Relaxed surfaces of Ag2MgSiTe4 (I-42m)

Miller indices refer to the conventional cell with roughly a = 6.3 Å, c = 12.3 Å. A slab's termination, or an adsorbate's site, needn't be the most stable one. Unless it was free, the lattice is the bulk crystal's, which may come from another functional.

A (323) slab (14 Ag, 7 Mg, 7 Si and 28 Te atoms), relaxed in r2SCAN+rVV10 with the first 19 atoms held:
56
Lattice="11.7276 0 0 -5.0392 13.0897 0 0 0 25.3779" pbc="T T F"
Si 5.023 6.434 10.811
Te 4.291 4.018 11.021
Ag 0.833 7.828 11.212
Te -0.037 5.242 11.6
Mg -3.357 9.223 11.614
Te 7.367 6.58 11.758
Ag 4.181 10.617 12.015
Te 3.447 7.961 12.076
Si -0.008 12.012 12.416
Te -0.74 9.596 12.626
Ag 0.841 0.316 12.817
Mg 8.379 1.711 13.219
Te 6.659 10.82 13.205
Te 2.336 12.158 13.363
Ag 4.19 3.105 13.62
Te 3.456 0.449 13.68
Si 0 4.5 14.021
Te -0.731 2.085 14.231
Ag 7.538 5.894 14.422
Te 0.909 4.797 7.496
Te 1.168 9.245 7.696
Te -1.494 6.111 7.919
Ag 2.529 6.901 8.123
Te 5.227 6.787 8.363
Ag 5.966 9.321 8.801
Si 10.304 1.048 8.853
Te -2.88 9.507 8.868
Si -0.631 8.213 9.117
Te 4.719 11.605 9.409
Ag -2.589 12.082 9.589
Mg 2.15 10.769 9.777
Mg 1.657 3.753 9.983
Te 0.095 12.69 10.008
Te 0.874 1.095 10.164
Ag 9.153 5.092 10.243
Ag 6.11 2.141 10.352
Te 8.762 2.384 10.562
Te 2.351 4.705 14.989
Mg 3.318 7.51 14.967
Te 6.687 3.089 15.066
Te -1.481 6.056 15.342
Ag -0.479 9.089 15.309
Si 6.708 9.915 15.601
Te 5.932 7.529 15.975
Ag 2.589 11.163 15.963
Mg 9.357 3.616 16.157
Mg -1.95 12.649 16.409
Ag 11.381 0.84 16.745
Te -2.728 9.96 16.667
Ag 1.964 2.825 16.799
Te 1.725 8.73 16.792
Te 5.186 11.41 16.928
Si 7.014 1.526 17.044
Te 0.725 12.656 17.575
Te 8.972 2.063 18.368
Te 1.765 0.843 18.458

A (110) slab (6 Ag, 3 Mg, 3 Si and 12 Te atoms), relaxed in r2SCAN+rVV10:
24
Lattice="7.6812 0 0 -2.5688 7.2389 0 0 0 27.6932" pbc="T T F"
Te 1.237 4.094 7.246
Ag 0.914 6.59 7.88
Te 4.971 4.423 8.999
Si 2.518 3.765 9.307
Te 2.609 1.189 9.522
Mg -2.24 6.921 10.088
Ag -1.387 4.066 11.374
Te 1.376 4.538 11.46
Ag 3.946 0.03 11.659
Te 6.459 1.153 11.836
Si 0.002 0.237 13.847
Te 2.451 0.912 13.847
Mg 2.647 3.74 13.847
Te 5.248 4.915 13.847
Te 6.459 1.153 15.857
Ag 3.946 0.03 16.034
Te 1.376 4.538 16.234
Ag -1.387 4.066 16.319
Mg -2.24 6.921 17.605
Te 2.609 1.189 18.172
Si 2.518 3.765 18.386
Te 4.971 4.423 18.694
Ag 0.914 6.59 19.813
Te 1.237 4.094 20.447

A (110) slab (10 Ag, 5 Mg, 5 Si and 20 Te atoms), relaxed in r2SCAN+rVV10:
40
Lattice="7.6812 0 0 -2.5688 7.2389 0 0 0 36.5553" pbc="T T F"
Te 1.15 3.987 7.267
Ag 0.816 6.485 7.905
Te 4.905 4.407 8.928
Si 2.48 3.679 9.299
Te 2.599 1.108 9.571
Mg -2.268 6.849 10.157
Ag -1.393 4.027 11.252
Te 1.35 4.477 11.452
Ag 1.415 7.202 11.695
Te 6.465 1.123 11.921
Te 5.22 4.84 13.723
Mg 2.617 3.691 13.848
Si 0.019 0.147 13.907
Te 2.449 0.865 13.863
Te 6.485 0.977 15.952
Ag -1.293 3.751 15.981
Ag 3.889 0.067 16.066
Te 1.362 4.56 16.233
Mg 0.083 0.067 18.278
Te 2.674 1.178 18.278
Si 2.591 3.707 18.278
Te 5.012 4.484 18.278
Te 1.362 4.56 20.322
Ag 3.889 0.067 20.489
Te 6.485 0.977 20.603
Ag -1.293 3.751 20.574
Si 0.019 0.147 22.648
Te 2.449 0.865 22.692
Mg 2.617 3.691 22.707
Te 5.22 4.84 22.832
Te 6.465 1.123 24.634
Ag 1.415 7.202 24.861
Te 1.35 4.477 25.103
Ag -1.393 4.027 25.303
Mg -2.268 6.849 26.399
Te 2.599 1.108 26.985
Si 2.48 3.679 27.257
Te 4.905 4.407 27.627
Ag 0.816 6.485 28.65
Te 1.15 3.987 29.288
